Relaxed structures from a DFT study of the reaction O-H* + Ir(acac)3 → O-Ir(acac)2* + Hacac (first ligand exchange) on hydroxylated α-Al2O3(0001), with 15.3 bridging OH per nm²

They can include metastable forms and reference structures, such as a clean host or a free molecule. Learned potentials proposed many of the starting structures, and made any amorphous part.

A slab (Al49C15H42IrO90), relaxed in r2SCAN+rVV10 with the first 35 atoms held:
197
Lattice="12.5758 0 0 -6.2879 10.891 0 0 0 27.5" pbc="T T F"
Al 0.001 0 6
Al 8.085 1.556 6
Al 3.594 3.112 6
Al -0.897 4.668 6
Al 7.187 6.224 6
Al 2.696 7.78 6
Al -1.796 9.335 6
O 11.002 0.59 6.137
O 1.299 1.069 6.137
O 3.871 1.453 6.137
O 6.511 2.146 6.137
O 9.383 2.625 6.137
O -0.621 3.009 6.137
O 2.019 3.702 6.137
O 4.892 4.181 6.137
O 7.464 4.565 6.137
O -2.472 5.258 6.137
O 0.401 5.737 6.137
O 2.972 6.121 6.137
O 5.612 6.814 6.137
O -4.091 7.293 6.137
O -1.519 7.677 6.137
O 1.121 8.369 6.137
O 3.994 8.848 6.137
O 6.565 9.233 6.137
O -3.37 9.925 6.137
O -0.498 10.404 6.137
O 2.074 10.789 6.137
Al 5.391 1.038 7.002
Al 0.899 2.594 7.002
Al 8.984 4.149 7.002
Al 4.492 5.705 7.002
Al 0.001 7.261 7.002
Al -4.491 8.817 7.002
Al 3.594 10.373 7.002
Al 2.696 0.519 7.28
Al 10.78 2.075 7.281
Al 6.288 3.631 7.281
Al 1.797 5.187 7.281
Al -2.694 6.743 7.281
Al 5.39 8.298 7.28
Al 0.899 9.854 7.281
O 4.276 0.065 8.279
O 6.79 0.559 8.279
O 9.597 0.933 8.28
O -0.217 1.621 8.281
O 2.297 2.113 8.275
O 5.107 2.487 8.277
O 7.868 3.177 8.282
O 10.381 3.671 8.28
O 0.613 4.044 8.278
O 3.377 4.733 8.276
O 5.891 5.227 8.276
O 8.699 5.601 8.281
O -1.115 6.289 8.282
O 1.398 6.783 8.279
O 4.208 7.157 8.276
O 6.972 7.846 8.278
O -3.091 8.338 8.278
O -0.283 8.712 8.28
O 2.478 9.4 8.283
O 4.991 9.894 8.279
O -4.774 10.268 8.279
Al 3.594 3.111 9.146
Al 7.185 6.224 9.149
Al -1.794 9.334 9.149
Al 8.085 1.555 9.151
Al -0.897 4.666 9.154
Al 2.698 7.776 9.152
Al -6.286 10.889 9.151
Al 5.387 1.04 9.611
Al 0.896 2.593 9.609
Al 8.978 4.153 9.613
Al 4.491 5.705 9.611
Al -0.001 7.26 9.612
Al -4.493 8.818 9.611
Al 3.591 10.372 9.612
O 8.361 0.122 10.467
O 11.184 0.478 10.471
O 1.111 0.963 10.465
O 3.868 1.673 10.462
O 6.691 2.034 10.474
O 9.196 2.522 10.468
O -0.622 3.231 10.466
O 2.202 3.59 10.455
O 4.705 4.069 10.454
O 7.459 4.789 10.467
O -2.288 5.144 10.473
O 0.213 5.63 10.468
O 2.97 6.344 10.456
O 5.8 6.71 10.455
O 8.3 7.189 10.468
O -1.518 7.9 10.467
O 1.301 8.256 10.476
O 3.805 8.743 10.469
O 6.562 9.455 10.463
O -3.184 9.813 10.466
O -0.683 10.301 10.466
Al 2.698 0.518 11.39
Al 10.779 2.075 11.385
Al 6.281 3.629 11.399
Al 1.8 5.18 11.384
Al -2.693 6.741 11.387
Al 5.39 8.296 11.388
Al 0.899 9.854 11.387
Al 12.557 0.018 11.721
Al 8.062 1.579 11.721
Al 3.569 3.131 11.712
Al -0.915 4.689 11.73
Al 7.165 6.243 11.717
Al 2.674 7.788 11.724
Al -1.82 9.357 11.717
O 6.945 0.444 12.619
O 9.604 1.104 12.574
O -0.411 1.549 12.625
O 2.437 2.004 12.588
H 0.335 2.175 12.602
O 5.102 2.662 12.582
O 7.663 3.102 12.627
O -2.038 3.554 12.62
H 8.406 3.731 12.633
O 0.624 4.208 12.574
O 3.168 4.648 12.608
O 6 5.128 12.558
H 3.92 5.263 12.64
O 8.705 5.763 12.567
O -1.319 6.212 12.634
O 1.56 6.652 12.611
O 4.218 7.326 12.562
O 6.764 7.76 12.634
O -2.941 8.222 12.614
O -0.283 8.891 12.583
O 2.279 9.32 12.628
O 5.144 9.783 12.613
H 3.04 9.926 12.647
O -4.764 10.424 12.556
O -2.223 10.873 12.633
H 4.805 0.612 12.666
H -0.561 6.823 12.651
H 7.517 8.374 12.651
H 7.36 0.161 13.437
H -1.622 3.271 13.438
H 1.943 6.329 13.434
H -2.528 7.929 13.43
H 5.53 9.481 13.438
H 9.761 1.395 13.472
H 2.787 1.8 13.458
H 5.201 2.947 13.492
H 0.832 4.446 13.479
H 6.184 4.946 13.479
H 8.872 6.018 13.473
H 4.396 7.497 13.487
H -0.178 9.239 13.468
H -4.561 10.648 13.462
H 0.782 1.34 14.634
H 1.609 8.408 14.562
H 7.384 3.933 14.745
H 0.354 7.261 15.017
H 7.135 5.634 15.208
H 2.307 0.695 15.298
C 1.12 7.925 15.417
C 1.342 1.138 15.554
C 7.248 4.618 15.593
O 2.273 5.921 15.861
O 2.624 3.06 15.981
O 4.933 4.754 15.967
H 0.661 8.699 16.034
H 0.766 0.429 16.148
H 8.149 4.562 16.203
C 2.118 7.143 16.215
C 1.569 2.417 16.306
C 6.029 4.246 16.387
Ir 3.25 4.631 17.079
C 2.808 7.804 17.241
H -0.246 2.154 17.35
C 0.616 2.801 17.259
H 2.592 8.859 17.345
C 6.185 3.374 17.472
H 7.187 3.006 17.642
C 0.659 3.897 18.122
C 3.723 7.27 18.148
O 1.622 4.727 18.238
O 4.039 6.038 18.264
C 5.202 2.925 18.357
O 3.983 3.301 18.382
H -0.889 5.163 18.844
H -1.287 3.434 18.939
C -0.491 4.167 19.047
H 5.495 8.099 18.981
H 4.106 9.206 19.026
C 4.416 8.169 19.129
H 4.99 0.999 19.23
H 6.614 1.688 19.425
C 5.551 1.918 19.412
H -0.135 4.168 20.078
H 4.209 7.826 20.144
H 5.244 2.293 20.39

A slab (Al49C15H42IrO90), relaxed in r2SCAN+rVV10 with the first 35 atoms held:
197
Lattice="12.5758 0 0 -6.2879 10.891 0 0 0 27.5" pbc="T T F"
Al 0.001 0 6
Al 8.085 1.556 6
Al 3.594 3.112 6
Al -0.897 4.668 6
Al 7.187 6.224 6
Al 2.696 7.78 6
Al -1.796 9.335 6
O 11.002 0.59 6.137
O 1.299 1.069 6.137
O 3.871 1.453 6.137
O 6.511 2.146 6.137
O 9.383 2.625 6.137
O -0.621 3.009 6.137
O 2.019 3.702 6.137
O 4.892 4.181 6.137
O 7.464 4.565 6.137
O -2.472 5.258 6.137
O 0.401 5.737 6.137
O 2.972 6.121 6.137
O 5.612 6.814 6.137
O -4.091 7.293 6.137
O -1.519 7.677 6.137
O 1.121 8.369 6.137
O 3.994 8.848 6.137
O 6.565 9.233 6.137
O -3.37 9.925 6.137
O -0.498 10.404 6.137
O 2.074 10.789 6.137
Al 5.391 1.038 7.002
Al 0.899 2.594 7.002
Al 8.984 4.149 7.002
Al 4.492 5.705 7.002
Al 0.001 7.261 7.002
Al -4.491 8.817 7.002
Al 3.594 10.373 7.002
Al 2.696 0.519 7.28
Al 10.78 2.075 7.281
Al 6.288 3.631 7.281
Al 1.797 5.187 7.28
Al -2.694 6.743 7.281
Al 5.39 8.298 7.281
Al 0.899 9.854 7.281
O 4.276 0.065 8.279
O 6.79 0.559 8.279
O 9.597 0.933 8.28
O -0.217 1.621 8.281
O 2.297 2.114 8.275
O 5.107 2.487 8.277
O 7.868 3.177 8.282
O 10.381 3.671 8.28
O 0.613 4.044 8.278
O 3.377 4.733 8.276
O 5.891 5.227 8.276
O 8.699 5.601 8.281
O -1.115 6.289 8.282
O 1.398 6.783 8.279
O 4.208 7.157 8.276
O 6.972 7.846 8.278
O -3.091 8.338 8.278
O -0.283 8.712 8.28
O 2.478 9.4 8.283
O 4.992 9.894 8.279
O -4.774 10.268 8.279
Al 3.594 3.111 9.146
Al 7.185 6.224 9.149
Al -1.794 9.334 9.149
Al 8.085 1.555 9.151
Al -0.898 4.666 9.153
Al 2.698 7.776 9.152
Al -6.286 10.889 9.151
Al 5.387 1.04 9.611
Al 0.896 2.593 9.609
Al 8.978 4.153 9.613
Al 4.491 5.705 9.611
Al -0.001 7.26 9.612
Al -4.493 8.818 9.611
Al 3.591 10.372 9.612
O 8.361 0.122 10.467
O 11.184 0.478 10.471
O 1.111 0.963 10.465
O 3.868 1.673 10.461
O 6.691 2.034 10.474
O 9.196 2.522 10.468
O -0.622 3.231 10.466
O 2.201 3.59 10.455
O 4.705 4.069 10.454
O 7.458 4.789 10.467
O -2.288 5.144 10.472
O 0.213 5.63 10.468
O 2.97 6.344 10.456
O 5.8 6.71 10.455
O 8.3 7.189 10.468
O -1.518 7.9 10.466
O 1.301 8.256 10.476
O 3.805 8.743 10.469
O 6.562 9.455 10.464
O -3.184 9.813 10.466
O -0.683 10.301 10.466
Al 2.697 0.519 11.39
Al 10.779 2.075 11.384
Al 6.281 3.629 11.399
Al 1.8 5.18 11.383
Al -2.693 6.741 11.387
Al 5.39 8.296 11.388
Al 0.899 9.854 11.387
Al 12.557 0.019 11.721
Al 8.062 1.579 11.721
Al 3.57 3.131 11.711
Al -0.915 4.689 11.73
Al 7.165 6.243 11.718
Al 2.674 7.788 11.724
Al -1.821 9.357 11.717
O 6.945 0.444 12.618
O 9.604 1.104 12.574
O -0.412 1.55 12.625
O 2.438 2.005 12.588
H 0.334 2.176 12.603
O 5.103 2.662 12.581
O 7.663 3.102 12.627
O -2.039 3.555 12.619
H 8.406 3.73 12.631
O 0.624 4.208 12.574
O 3.168 4.649 12.608
O 5.999 5.128 12.556
H 3.919 5.264 12.639
O 8.705 5.763 12.565
O -1.319 6.212 12.634
O 1.56 6.652 12.611
O 4.218 7.326 12.563
O 6.764 7.759 12.636
O -2.942 8.222 12.613
O -0.283 8.891 12.583
O 2.278 9.32 12.628
O 5.143 9.783 12.613
H 3.039 9.926 12.647
O -4.765 10.425 12.558
O -2.223 10.873 12.633
H 4.806 0.611 12.665
H -0.561 6.822 12.651
H 7.517 8.373 12.653
H 7.358 0.162 13.438
H -1.623 3.27 13.436
H 1.944 6.329 13.433
H -2.529 7.929 13.43
H 5.529 9.481 13.439
H 9.762 1.394 13.472
H 2.793 1.798 13.455
H 5.204 2.943 13.492
H 0.831 4.447 13.479
H 6.167 4.951 13.48
H 8.874 6.015 13.472
H 4.394 7.501 13.487
H -0.178 9.238 13.469
H -4.564 10.654 13.464
H 0.813 1.382 14.638
H 1.6 8.412 14.559
H 7.435 3.986 14.738
H 0.359 7.249 15.019
H 7.16 5.688 15.176
H 2.332 0.726 15.302
C 1.12 7.922 15.415
C 1.37 1.177 15.558
C 7.291 4.681 15.576
O 2.292 5.93 15.862
O 2.666 3.089 15.985
O 4.975 4.782 15.953
H 0.657 8.691 16.035
H 0.789 0.472 16.152
H 8.194 4.649 16.185
C 2.134 7.154 16.206
C 1.609 2.453 16.312
C 6.081 4.299 16.378
Ir 3.299 4.661 17.078
C 2.836 7.831 17.213
C 0.663 2.838 17.273
H 2.614 8.886 17.309
H -0.202 2.196 17.365
C 6.253 3.449 17.477
H 7.262 3.103 17.653
C 0.717 3.929 18.142
C 3.769 7.314 18.111
O 4.096 6.087 18.236
O 1.686 4.753 18.257
C 5.278 2.995 18.368
O 4.052 3.347 18.386
H -0.864 5.174 18.827
H 5.55 8.185 18.883
H -1.201 3.439 19.005
H 4.14 9.261 18.972
C -0.429 4.202 19.071
C 4.475 8.231 19.067
H 5.084 1.089 19.291
H 6.71 1.785 19.441
C 5.647 2.012 19.44
H -0.062 4.265 20.096
H 4.31 7.885 20.089
H 5.357 2.411 20.414

A slab (Al49C15H42IrO90), relaxed in r2SCAN+rVV10 with the first 35 atoms held:
197
Lattice="12.5758 0 0 -6.2879 10.891 0 0 0 27.5" pbc="T T F"
Al 0.001 0 6
Al 8.085 1.556 6
Al 3.594 3.112 6
Al -0.897 4.668 6
Al 7.187 6.224 6
Al 2.696 7.78 6
Al -1.796 9.335 6
O 11.002 0.59 6.137
O 1.299 1.069 6.137
O 3.871 1.453 6.137
O 6.511 2.146 6.137
O 9.383 2.625 6.137
O -0.621 3.009 6.137
O 2.019 3.702 6.137
O 4.892 4.181 6.137
O 7.464 4.565 6.137
O -2.472 5.258 6.137
O 0.401 5.737 6.137
O 2.972 6.121 6.137
O 5.612 6.814 6.137
O -4.091 7.293 6.137
O -1.519 7.677 6.137
O 1.121 8.369 6.137
O 3.994 8.848 6.137
O 6.565 9.233 6.137
O -3.37 9.925 6.137
O -0.498 10.404 6.137
O 2.074 10.789 6.137
Al 5.391 1.038 7.002
Al 0.899 2.594 7.002
Al 8.984 4.149 7.002
Al 4.492 5.705 7.002
Al 0.001 7.261 7.002
Al -4.491 8.817 7.002
Al 3.594 10.373 7.002
Al 2.695 0.519 7.28
Al 10.78 2.075 7.281
Al 6.288 3.631 7.281
Al 1.797 5.187 7.28
Al -2.694 6.742 7.281
Al 5.39 8.298 7.281
Al 0.899 9.854 7.281
O 4.275 0.065 8.281
O 6.788 0.56 8.28
O 9.598 0.933 8.279
O -0.216 1.62 8.28
O 2.298 2.113 8.275
O 5.106 2.488 8.279
O 7.867 3.177 8.283
O 10.38 3.671 8.278
O 0.614 4.045 8.277
O 3.379 4.734 8.276
O 5.892 5.227 8.277
O 8.699 5.6 8.281
O -1.115 6.289 8.281
O 1.398 6.783 8.277
O 4.209 7.157 8.278
O 6.971 7.845 8.281
O -3.092 8.339 8.279
O -0.284 8.712 8.279
O 2.479 9.4 8.28
O 4.993 9.894 8.278
O -4.774 10.268 8.28
Al 3.594 3.112 9.146
Al 8.086 1.555 9.152
Al -0.898 4.665 9.152
Al 7.186 6.222 9.151
Al 2.697 7.777 9.151
Al -1.795 9.334 9.15
Al -6.286 10.89 9.15
Al 5.387 1.04 9.612
Al 0.897 2.594 9.609
Al 8.979 4.151 9.614
Al 4.49 5.706 9.612
Al -0.002 7.26 9.61
Al -4.494 8.817 9.612
Al 3.591 10.372 9.611
O 2.209 3.59 10.449
O 8.361 0.122 10.462
O 11.185 0.479 10.467
O 1.111 0.964 10.467
O 3.869 1.674 10.466
O 6.687 2.035 10.48
O 9.194 2.521 10.467
O -0.624 3.23 10.459
O 4.709 4.077 10.461
O 7.461 4.787 10.471
O -2.286 5.144 10.472
O 0.213 5.63 10.466
O 2.966 6.345 10.453
O 5.8 6.702 10.467
O 8.302 7.187 10.467
O -1.52 7.9 10.465
O 1.304 8.257 10.467
O 3.805 8.743 10.465
O 6.564 9.456 10.466
O -3.188 9.812 10.472
O -0.684 10.299 10.466
Al 2.693 0.518 11.391
Al 10.78 2.074 11.383
Al 6.281 3.631 11.406
Al 1.803 5.186 11.379
Al -2.689 6.74 11.385
Al 5.387 8.295 11.388
Al 0.903 9.852 11.382
Al 12.553 0.019 11.721
Al 8.061 1.579 11.723
Al 3.566 3.133 11.71
Al -0.907 4.684 11.726
Al 7.17 6.24 11.72
Al 2.669 7.793 11.724
Al -1.815 9.357 11.721
O 0.643 4.202 12.54
O 4.214 7.316 12.547
O 6.943 0.438 12.606
H 4.817 0.622 12.611
O 9.604 1.103 12.57
O -0.421 1.542 12.63
O 2.433 2.005 12.599
H 0.337 2.152 12.629
O 5.091 2.684 12.597
O 7.66 3.096 12.638
O -2.039 3.556 12.609
O 3.164 4.651 12.609
O 6.04 5.123 12.618
O 8.712 5.769 12.572
O -1.309 6.211 12.631
O 1.548 6.664 12.613
H -0.548 6.818 12.638
O 6.775 7.768 12.622
O -2.935 8.223 12.617
H 7.524 8.39 12.639
O -0.274 8.878 12.566
O 2.274 9.319 12.628
O 5.133 9.782 12.601
H 3.033 9.927 12.643
O -4.771 10.435 12.577
O -2.213 10.884 12.623
H 8.409 3.715 12.658
H 3.914 5.266 12.662
H 7.351 0.14 13.423
H -1.64 3.258 13.429
H 0.943 4.293 13.445
H 1.921 6.363 13.447
H -2.521 7.929 13.432
H 5.489 9.508 13.448
H 9.765 1.37 13.474
H 2.793 1.782 13.461
H 5.135 3.05 13.485
H 6.395 4.84 13.465
H 8.868 6.035 13.477
H 4.343 7.472 13.481
H -0.087 9.116 13.474
H -4.613 10.725 13.475
H 5.064 0.606 14.673
H -0.706 5.213 14.681
H 5.978 7.742 14.665
H 6.259 1.883 14.903
H -0.417 3.524 15.143
H 4.488 8.47 15.33
C 5.562 1.228 15.422
C -0.559 4.535 15.53
C 5.43 7.981 15.589
O 4.426 3.247 15.861
O 1.756 4.428 15.914
O 4.1 6.09 15.99
H 6.109 0.565 16.095
H -1.461 4.569 16.141
C 4.547 2.017 16.193
H 6.043 8.671 16.168
C 0.651 4.923 16.329
C 5.15 6.721 16.353
Ir 3.418 4.526 17.065
C 3.808 1.346 17.178
H 4.002 0.284 17.262
C 0.479 5.786 17.417
C 6.054 6.339 17.353
H 6.914 6.982 17.483
H -0.527 6.151 17.576
C 2.877 1.876 18.07
O 2.582 3.111 18.207
C 5.972 5.239 18.208
O 5.006 4.407 18.275
C 1.446 6.227 18.321
O 2.664 5.848 18.364
H 1.063 1.034 18.793
H -3.837 10.823 18.912
C 2.132 0.967 19.004
H 7.511 3.981 18.963
H 7.866 5.713 19.136
C 7.082 4.961 19.18
H 0.042 7.535 19.313
H 1.731 8.089 19.31
C 1.079 7.217 19.388
H 2.278 1.305 20.032
H 6.675 4.915 20.192
H 1.254 6.773 20.369

A slab (Al49C15H42IrO90), relaxed in r2SCAN+rVV10 with the first 35 atoms held:
197
Lattice="12.5758 0 0 -6.2879 10.891 0 0 0 27.5" pbc="T T F"
Al 0.001 0 6
Al 8.085 1.556 6
Al 3.594 3.112 6
Al -0.897 4.668 6
Al 7.187 6.224 6
Al 2.696 7.78 6
Al -1.796 9.335 6
O 11.002 0.59 6.137
O 1.299 1.069 6.137
O 3.871 1.453 6.137
O 6.511 2.146 6.137
O 9.383 2.625 6.137
O -0.621 3.009 6.137
O 2.019 3.702 6.137
O 4.892 4.181 6.137
O 7.464 4.565 6.137
O -2.472 5.258 6.137
O 0.401 5.737 6.137
O 2.972 6.121 6.137
O 5.612 6.814 6.137
O -4.091 7.293 6.137
O -1.519 7.677 6.137
O 1.121 8.369 6.137
O 3.994 8.848 6.137
O 6.565 9.233 6.137
O -3.37 9.925 6.137
O -0.498 10.404 6.137
O 2.074 10.788 6.137
Al 5.39 1.038 7.002
Al 0.899 2.594 7.002
Al 8.984 4.149 7.002
Al 4.492 5.705 7.002
Al 0.001 7.261 7.002
Al -4.49 8.817 7.002
Al 3.594 10.373 7.002
Al 2.696 0.519 7.281
Al 10.78 2.075 7.28
Al 6.289 3.631 7.28
Al 1.797 5.187 7.281
Al -2.694 6.743 7.281
Al 5.39 8.298 7.282
Al 0.898 9.854 7.281
O 4.275 0.065 8.282
O 6.788 0.559 8.277
O 9.598 0.933 8.278
O -0.216 1.621 8.281
O 2.297 2.115 8.279
O 5.106 2.489 8.278
O 7.869 3.178 8.279
O 10.382 3.671 8.278
O 0.615 4.044 8.278
O 3.376 4.733 8.281
O 5.891 5.227 8.278
O 8.7 5.601 8.279
O -1.115 6.288 8.281
O 1.398 6.782 8.278
O 4.207 7.156 8.28
O 6.97 7.845 8.281
O -3.093 8.339 8.279
O -0.284 8.712 8.279
O 2.479 9.4 8.28
O 4.992 9.894 8.279
O -4.775 10.268 8.28
Al 8.086 1.554 9.148
Al 3.594 3.111 9.15
Al -0.895 4.666 9.149
Al 7.187 6.223 9.149
Al 2.694 7.778 9.152
Al -1.796 9.333 9.153
Al -6.286 10.889 9.153
Al 5.387 1.038 9.611
Al 0.898 2.594 9.612
Al 8.981 4.15 9.61
Al 4.486 5.707 9.612
Al -0.002 7.262 9.613
Al -4.494 8.819 9.613
Al 3.591 10.371 9.611
O 8.36 0.122 10.461
O 11.185 0.476 10.469
O 1.112 0.964 10.469
O 3.868 1.677 10.463
O 6.696 2.038 10.461
O 9.197 2.52 10.464
O -0.621 3.231 10.463
O 2.2 3.59 10.471
O 4.706 4.076 10.463
O 7.465 4.789 10.463
O -2.291 5.145 10.47
O 0.213 5.63 10.467
O 2.965 6.343 10.467
O 5.796 6.701 10.469
O 8.299 7.189 10.467
O -1.523 7.9 10.463
O 1.306 8.259 10.463
O 3.808 8.741 10.467
O 6.563 9.455 10.467
O -3.187 9.812 10.472
O -0.686 10.297 10.465
Al 2.697 0.518 11.39
Al 10.78 2.071 11.381
Al 6.29 3.63 11.381
Al 1.791 5.186 11.403
Al -2.692 6.743 11.386
Al 5.389 8.296 11.393
Al 0.899 9.854 11.385
Al 12.555 0.019 11.726
Al 8.063 1.577 11.718
Al 3.572 3.133 11.717
Al -0.918 4.682 11.716
Al 7.165 6.244 11.718
Al 2.671 7.794 11.723
Al -1.815 9.357 11.729
O 6.918 0.455 12.581
H 4.826 0.6 12.64
O 9.601 1.096 12.567
O -0.425 1.541 12.63
O 2.448 2.005 12.611
O 5.115 2.657 12.561
O 7.662 3.095 12.632
O -2.045 3.548 12.603
O 0.614 4.221 12.588
O 3.176 4.661 12.614
O 6.045 5.11 12.605
H 3.908 5.302 12.61
O 8.703 5.774 12.581
O -1.317 6.209 12.619
O 1.537 6.677 12.608
H -0.554 6.814 12.641
O 4.213 7.318 12.567
O 6.764 7.763 12.632
O -2.936 8.222 12.619
O -0.269 8.881 12.562
O 2.282 9.329 12.614
O 5.139 9.778 12.611
H 3.038 9.941 12.614
O -4.768 10.436 12.572
O -2.219 10.88 12.629
H 0.329 2.156 12.657
H 8.415 3.71 12.659
H 7.513 8.383 12.652
H 7.233 0.2 13.449
H 2.836 1.723 13.442
H -1.63 3.246 13.414
H 6.446 4.816 13.426
H -2.531 7.946 13.445
H 5.519 9.49 13.444
H 9.766 1.361 13.472
H 5.301 2.893 13.469
H 0.755 4.502 13.494
H 8.824 6.103 13.472
H 1.839 6.453 13.494
H 4.359 7.534 13.488
H -0.065 9.021 13.487
H -4.601 10.693 13.478
H -1.863 5.236 14.549
H 4.178 4.453 14.57
H 2.061 10.101 14.695
H 5.238 5.477 15.524
H -1.655 3.837 15.604
C 4.594 4.595 15.572
C -2.014 4.87 15.569
H 0.617 10.591 15.602
C 1.692 10.406 15.682
H 9.501 4.879 15.814
H 5.183 3.727 15.868
H 8.48 0.429 15.999
O 0.055 5.687 16.263
O 2.832 5.944 16.281
O 1.245 8.221 16.354
C 3.461 4.855 16.514
C -1.199 5.692 16.517
C 1.929 9.265 16.624
H 3.798 3.045 17.544
C 3.167 3.922 17.516
Ir 1.366 6.576 17.497
H -2.913 6.286 17.595
C -1.836 6.378 17.557
C 2.859 9.414 17.659
H 3.35 10.375 17.72
C 2.158 3.986 18.482
C -1.251 7.156 18.562
C 3.226 8.471 18.625
O 1.333 4.943 18.656
O 2.755 7.293 18.749
O -0.003 7.357 18.733
H 2.689 2.043 19.267
H 0.967 2.471 19.386
H -3.179 7.642 19.409
C 1.987 2.852 19.452
H 4.633 9.839 19.53
C -2.122 7.834 19.579
H 5.101 8.124 19.568
C 4.266 8.822 19.649
H -1.94 8.909 19.552
H 2.124 3.225 20.469
H -1.847 7.488 20.577
H 3.844 8.702 20.648

A slab (Al49C10H34IrO88), relaxed in r2SCAN+rVV10 with the first 35 atoms held:
182
Lattice="12.5758 0 0 -6.2879 10.891 0 0 0 27.5" pbc="T T F"
Al 0.001 0 6
Al 8.085 1.556 6
Al 3.594 3.112 6
Al -0.897 4.668 6
Al 7.187 6.224 6
Al 2.696 7.78 6
Al -1.796 9.335 6
O 11.002 0.59 6.137
O 1.299 1.069 6.137
O 3.871 1.453 6.137
O 6.511 2.146 6.137
O 9.383 2.625 6.137
O -0.621 3.009 6.137
O 2.019 3.702 6.137
O 4.892 4.181 6.137
O 7.464 4.565 6.137
O -2.472 5.258 6.137
O 0.401 5.737 6.137
O 2.972 6.121 6.137
O 5.612 6.814 6.137
O -4.091 7.293 6.137
O -1.519 7.677 6.137
O 1.121 8.369 6.137
O 3.994 8.848 6.137
O 6.565 9.233 6.137
O -3.37 9.925 6.137
O -0.498 10.404 6.137
O 2.074 10.789 6.137
Al 5.391 1.038 7.002
Al 0.899 2.594 7.002
Al 8.984 4.149 7.002
Al 4.492 5.705 7.002
Al 0.001 7.261 7.002
Al -4.491 8.817 7.002
Al 3.594 10.373 7.002
Al 2.694 0.521 7.276
Al 10.779 2.077 7.282
Al 6.29 3.632 7.282
Al 1.796 5.187 7.282
Al -2.694 6.739 7.283
Al 5.39 8.296 7.281
Al 0.901 9.853 7.28
O 4.276 0.068 8.273
O 6.791 0.558 8.28
O 9.599 0.93 8.279
O -0.215 1.62 8.279
O 2.298 2.11 8.28
O 5.108 2.487 8.279
O 7.868 3.176 8.282
O 10.38 3.672 8.279
O 0.611 4.044 8.277
O 3.381 4.735 8.275
O 5.894 5.227 8.277
O 8.699 5.601 8.278
O -1.115 6.288 8.28
O 1.398 6.781 8.278
O 4.207 7.156 8.279
O 6.968 7.849 8.285
O -3.096 8.345 8.278
O -0.282 8.713 8.274
O 2.481 9.398 8.283
O 4.995 9.889 8.28
O -4.779 10.269 8.278
Al 12.575 -0.001 9.134
Al 3.595 3.117 9.147
Al -1.793 9.34 9.123
Al 8.091 1.557 9.155
Al -0.905 4.668 9.165
Al 7.189 6.223 9.154
Al 2.695 7.771 9.157
Al 5.401 1.037 9.607
Al 0.895 2.61 9.611
Al 8.988 4.156 9.621
Al 4.488 5.703 9.612
Al -0.003 7.251 9.614
Al -4.488 8.813 9.619
Al 3.583 10.362 9.611
O 2.221 3.6 10.438
O -1.543 7.888 10.437
O 8.359 0.115 10.469
O 11.181 0.468 10.459
O 1.103 0.954 10.47
O 3.887 1.677 10.462
O 6.7 2.025 10.473
O 9.195 2.515 10.466
O -0.632 3.224 10.452
O 4.719 4.072 10.464
O 7.465 4.779 10.473
O -2.296 5.148 10.487
O 0.211 5.625 10.468
O 2.971 6.342 10.466
O 5.79 6.689 10.469
O 8.289 7.18 10.462
O 1.306 8.254 10.465
O 3.814 8.74 10.474
O 6.582 9.456 10.496
O -3.204 9.862 10.463
O -0.691 10.294 10.461
Al 2.699 0.58 11.328
Al 10.773 2.078 11.38
Al 6.299 3.614 11.395
Al 1.792 5.178 11.403
Al 5.39 8.274 11.399
Al 0.904 9.847 11.402
Al -2.72 6.764 11.462
Al 8.064 1.562 11.733
Al 3.598 3.153 11.721
Al -0.917 4.697 11.744
Al 7.162 6.212 11.721
Al 2.67 7.789 11.732
Al -1.794 9.276 11.65
Al 6.232 10.889 11.69
O 2.481 2.009 12.53
O 0.629 4.221 12.545
O -0.264 8.871 12.526
O 6.929 0.435 12.622
O 9.613 1.086 12.564
O -0.41 1.531 12.6
H 0.296 2.2 12.571
O 5.125 2.634 12.571
O 7.677 3.088 12.634
O -2.035 3.543 12.616
O 3.18 4.658 12.624
O 6.046 5.083 12.624
O 8.694 5.792 12.614
O -1.331 6.218 12.627
O 1.54 6.668 12.605
O 4.212 7.316 12.582
O 6.749 7.729 12.613
O -2.976 8.296 12.58
H 7.564 8.252 12.648
O 2.283 9.318 12.631
O 5.168 9.763 12.633
O -2.23 10.799 12.643
H 8.437 3.695 12.664
H 3.92 5.287 12.662
H -0.592 6.848 12.662
H 3.035 9.933 12.652
O -4.798 10.59 12.805
H 4.768 0.544 12.867
H 7.315 0.123 13.445
H 1.301 0.435 13.415
H 6.479 4.78 13.426
H 1.866 6.336 13.444
H 5.603 9.486 13.445
H 9.788 1.337 13.471
H 2.344 2.081 13.49
H 5.249 2.916 13.477
H -1.648 3.274 13.453
H 0.901 4.042 13.46
H 8.892 6.156 13.482
H 4.348 7.607 13.484
H -0.232 9.016 13.473
Ir -3.34 9.697 13.998
O 1.483 3.009 14.854
O -1.773 8.893 14.942
O -4.662 8.617 15.019
O 2.525 0.462 15.105
H -0.348 6.334 15.069
H 6.413 6.532 15.193
C -1.858 7.743 15.496
C -4.346 7.527 15.605
C -3.044 7.063 15.807
C -0.545 7.106 15.821
H 0.257 7.842 15.779
C 1.884 3.115 16.034
H 2.04 5.244 16.086
C 7.048 6.728 16.062
C 2.808 0.811 16.308
H -2.934 6.099 16.285
H 7.34 5.79 16.529
C 1.662 4.442 16.726
C 2.516 2.087 16.779
H 0.588 4.601 16.838
H -0.562 6.631 16.801
H 6.458 7.315 16.77
H -1.793 10.513 16.827
H -3.335 9.759 17.178
C -2.8 10.71 17.201
H 2.133 4.503 17.705
H 2.795 2.307 17.8
H 3.549 0.181 18.225
